Relaxed structures: monolayer arsenene on V(110)

The learned potential PET-MAD placed the sheet on the contact. DFT then relaxed the sheet and the contact's outer planes.

The sheet on a slab of the contact (As14V60), relaxed in r2SCAN+rVV10:
74
Lattice="0 6.1651 0 -12.458 -3.0825 0 0 0 26.0383" pbc="T T F"
V -10.382 -1.541 7.085
V -6.229 -1.541 7.085
V -8.305 0 7.085
V -4.153 0 7.085
V 0 0 7.085
V -10.382 1.541 7.085
V -6.229 1.541 7.085
V -2.076 1.541 7.085
V -8.305 3.083 7.085
V -4.153 3.082 7.085
V 0 3.083 7.085
V -2.076 4.624 7.085
V -8.305 -1.541 9.04
V -10.382 0 9.04
V -6.229 0 9.04
V -2.076 0 9.04
V -8.305 1.541 9.04
V -4.153 1.541 9.04
V 0 1.541 9.04
V -10.382 3.083 9.04
V -6.229 3.082 9.04
V -2.076 3.082 9.04
V -4.153 4.624 9.04
V 0 4.624 9.04
V -10.382 -1.541 11.123
V -6.229 -1.541 11.123
V -8.305 0 11.123
V -4.153 0 11.123
V 0 0 11.123
V -10.382 1.541 11.123
V -6.229 1.541 11.123
V -2.076 1.541 11.123
V -8.305 3.083 11.123
V -4.153 3.082 11.123
V 0 3.083 11.123
V -2.076 4.624 11.123
V -8.305 -1.541 13.178
V -10.382 0 13.178
V -6.229 0 13.178
V -2.076 0 13.178
V -8.305 1.541 13.178
V -4.153 1.541 13.178
V 0 1.541 13.178
V -10.382 3.083 13.178
V -6.229 3.082 13.178
V -2.076 3.082 13.178
V -4.153 4.624 13.178
V 0 4.624 13.178
V -10.392 -1.538 15.083
V -6.248 -1.531 15.139
V -2.065 1.545 15.082
V -6.211 1.556 15.14
V -4.169 0.017 15.238
V -0.001 0.021 15.204
V -10.376 1.573 15.207
V -8.289 3.098 15.237
V -2.083 4.653 15.206
V -8.309 0.004 15.312
V -4.149 3.083 15.307
V 0 3.056 15.369
As -12.456 1.769 17.32
As -8.963 1.727 17.387
As -3.495 4.81 17.389
As -10.653 -1.429 17.503
As -7.061 -1.385 17.47
As -5.395 1.695 17.47
As -1.805 1.655 17.502
As -8.822 -0.321 18.827
As -3.636 2.764 18.826
As 0 2.808 18.765
As -5.188 -0.357 18.878
As -7.272 2.729 18.876
As -1.739 -0.367 18.951
As -10.712 2.717 18.954

The sheet on a slab of the contact (As14V72), relaxed in r2SCAN+rVV10:
86
Lattice="0 6.1651 0 -12.458 -3.0825 0 0 0 28.155" pbc="T T F"
V -8.305 -1.541 7.104
V -10.382 0 7.104
V -6.229 0 7.104
V -2.076 0 7.104
V -8.305 1.541 7.104
V -4.153 1.541 7.104
V 0 1.541 7.104
V -10.382 3.083 7.104
V -6.229 3.082 7.104
V -2.076 3.082 7.104
V -4.153 4.624 7.104
V 0 4.624 7.104
V -10.382 -1.541 9.055
V -6.229 -1.541 9.055
V -8.305 0 9.055
V -4.153 0 9.055
V 0 0 9.055
V -10.382 1.541 9.055
V -6.229 1.541 9.055
V -2.076 1.541 9.055
V -8.305 3.083 9.055
V -4.153 3.082 9.055
V 0 3.083 9.055
V -2.076 4.624 9.055
V -8.305 -1.541 11.15
V -10.382 0 11.15
V -6.229 0 11.15
V -2.076 0 11.15
V -8.305 1.541 11.15
V -4.153 1.541 11.15
V 0 1.541 11.15
V -10.382 3.083 11.15
V -6.229 3.082 11.15
V -2.076 3.082 11.15
V -4.153 4.624 11.15
V 0 4.624 11.15
V -10.382 -1.541 13.195
V -6.229 -1.541 13.195
V -8.305 0 13.195
V -4.153 0 13.195
V 0 0 13.195
V -10.382 1.541 13.195
V -6.229 1.541 13.195
V -2.076 1.541 13.195
V -8.305 3.083 13.195
V -4.153 3.082 13.195
V 0 3.083 13.195
V -2.076 4.624 13.195
V -8.305 -1.541 15.291
V -10.382 0 15.291
V -6.229 0 15.291
V -2.076 0 15.291
V -8.305 1.541 15.291
V -4.153 1.541 15.291
V 0 1.541 15.291
V -10.382 3.083 15.291
V -6.229 3.082 15.291
V -2.076 3.082 15.291
V -4.153 4.624 15.291
V 0 4.624 15.291
V -10.386 -1.54 17.188
V -6.246 -1.531 17.241
V -2.072 1.542 17.185
V -6.213 1.556 17.237
V -4.163 0.01 17.341
V 0 0.029 17.308
V -10.378 1.57 17.314
V -8.295 3.09 17.346
V -2.078 4.654 17.313
V -8.3 0 17.395
V -4.154 3.083 17.409
V 0 3.056 17.453
As 0.001 4.814 19.416
As -8.967 1.682 19.49
As -3.499 4.773 19.484
As -10.657 -1.458 19.61
As -7.08 -1.414 19.571
As -1.801 1.626 19.607
As -5.389 1.665 19.567
As -8.833 -0.36 20.949
As -3.632 2.726 20.934
As -0.001 2.77 20.884
As -5.195 -0.391 20.967
As -1.731 -0.393 21.046
As -7.27 2.691 20.966
As -10.729 2.693 21.053
